Relaxed structures from a DFT study of interstitial H in amorphous In-Ga-Zn oxide (In:Ga:Zn = 2:1:3)

They can include metastable forms and reference structures, such as a clean host or a free molecule. Learned potentials proposed many of the starting structures, and made any amorphous part.

A periodic cell (Ga12HIn24O90Zn36, charge -1), relaxed in HSE06:
163
Lattice="12.5641 0 0 0 12.5641 0 0 0 12.5641" pbc="T T T"
Zn 3.897 9.721 0.12
In 9.8 1.567 0.156
Zn 5.485 7.03 0.159
O 8.589 10.185 0.15
O 2.762 2.003 0.261
O 0.898 6.963 0.337
O 6.416 5.372 0.483
O 10.336 5.595 0.485
O 3.579 4.78 0.555
O 5.781 2.16 0.731
In 0.294 8.891 0.707
O 3.916 11.851 0.692
Ga 0.903 2.18 0.934
Zn 2.626 6.383 0.861
O 3.889 7.925 0.908
O 0.664 0.339 0.995
Zn 1.968 11.546 1.018
O 8.636 3.132 1.099
O 11.533 2.531 1.228
O 6.99 8.036 1.266
In 5.238 4.032 1.538
Ga 11.586 12.277 1.501
Zn 6.253 9.75 1.632
O 11.705 10.423 1.698
O 6.853 11.65 1.692
O 9.803 0.203 1.85
Zn 8.728 11.13 1.917
Zn 6.544 0.991 2.028
Ga 10.512 6.118 2.236
O 11.318 7.822 2.359
Zn 4.251 11.796 2.603
O 1.501 8.774 2.725
O 1.213 2.66 2.814
O 8.863 5.656 2.797
O 2.399 6.119 2.841
O 4.708 9.875 2.757
Ga 8.377 3.549 2.924
O 11.944 5.251 2.962
In 7.149 6.765 2.981
In 3.656 7.955 3.031
O 2.296 11.654 3.012
Zn 11.816 3.321 3.077
O 6.696 4.279 3.129
Ga 10.929 9.464 3.13
O 5.128 6.505 3.166
O 7.833 1.653 3.302
In 0.574 6.932 3.257
O 4.134 3.511 3.412
Zn 2.287 4.249 3.418
O 9.199 9.966 3.38
O 11.894 0.351 3.507
O 5.243 0.543 3.586
Zn 9.898 1.207 3.553
In 1.333 0.723 3.909
O 9.97 3.173 3.888
Zn 5.237 4.943 4.294
Ga 4.509 2.009 4.43
In 1.608 10.089 4.373
O 11.941 10.012 4.595
In 7.295 0.253 4.745
O 7.04 8.006 4.744
Zn 5.045 10.106 4.666
O 6.865 10.75 4.826
O 3.379 8.941 4.945
Ga 8.341 9.361 4.978
O 9.422 0.112 5.09
O 9.806 8.007 5.094
Zn 11.263 11.907 5.12
O 2.868 1.545 5.178
O 1.942 4.855 5.319
O 0.161 7.091 5.256
O 5.934 2.282 5.575
O 12.309 3.535 5.594
O 1.322 11.754 5.587
O 7.877 5.444 5.678
Zn 10.369 3.555 5.837
Ga 0.123 5.367 5.941
Zn 11.553 8.494 5.902
O 5.229 5.393 6.127
Ga 9.31 6.535 6.06
Zn 1.743 3 6.169
O 4.482 11.073 6.377
In 7.141 3.757 6.525
Zn 3.343 5.482 6.541
O 10.73 5.481 6.557
In 6.462 7.023 6.63
O 8.49 10.058 6.74
Zn 2.966 12.439 6.658
O 7.328 0.143 6.849
O 11.431 0.05 6.978
Zn 9.36 0.685 7.022
O 9.008 2.771 6.954
O 1.538 9.151 7.139
In 6.554 10.755 7.107
H 1.262 1.696 7.154
In 3.633 9.278 7.196
Zn 5.933 1.259 7.327
O 8.419 7.393 7.469
O 5.685 8.783 7.52
In 0.217 10.994 7.538
O 2.919 3.89 7.594
O 11.372 9.411 7.567
Zn 12.251 1.706 7.722
O 0.536 5.97 7.771
O 3.261 7.046 7.837
O 4.216 0.83 8.012
Ga 1.445 7.553 8.064
O 6.252 2.978 8.255
O 1.971 11.805 8.267
In 9.391 9.272 8.408
O 12.069 3.549 8.665
In 11.128 5.523 8.74
Zn 1.401 4.26 8.822
O 6.244 6.004 8.754
In 4.085 2.717 8.868
O 9.296 0.893 9.014
O 9.127 4.875 9.071
O 6.382 11.295 9.221
O 3.834 9.958 9.297
In 9.164 2.869 9.407
In 8.144 6.714 9.448
O 10.386 7.542 9.367
Zn 4.496 12.038 9.448
Zn 1.712 0.697 9.546
O 12.372 1.002 9.596
In 4.158 6.179 9.608
Zn 6.444 4.314 9.693
O 12.53 10.7 9.749
O 1.154 8.156 9.796
Zn 11.839 8.872 9.786
O 9.659 10.846 9.845
Zn 8.126 12.114 9.776
O 2.239 2.547 9.859
O 7.749 8.733 9.973
In 5.736 9.257 9.951
Zn 11.139 12.209 10.066
O 2.249 5.431 10.246
In 1.96 10.337 10.188
O 4.59 4.185 10.287
Zn 12.252 2.692 10.476
O 11.786 5.613 10.738
O 2.91 12.221 10.731
O 5.041 1.243 10.803
O 7.544 3.345 10.941
O 4.977 7.523 10.879
Zn 0.889 6.572 11.016
O 10.37 2.892 11.182
In 2.776 3.74 11.549
O 8.529 6.657 11.506
Zn 10.553 6.965 11.508
O 7.815 0.546 11.637
Ga 6.55 1.918 11.633
O 11.314 8.784 11.794
Zn 10.239 10.45 11.785
O 5.721 10.028 11.991
Ga 3.745 0.682 12.057
O 0.691 3.424 12.058
Zn 7.961 8.467 12.087
O 10.873 12.327 12.104
Zn 7.042 11.432 12.267
Zn 11.522 4.242 12.419
O 1.902 9.993 12.353
In 8.326 4.834 12.528
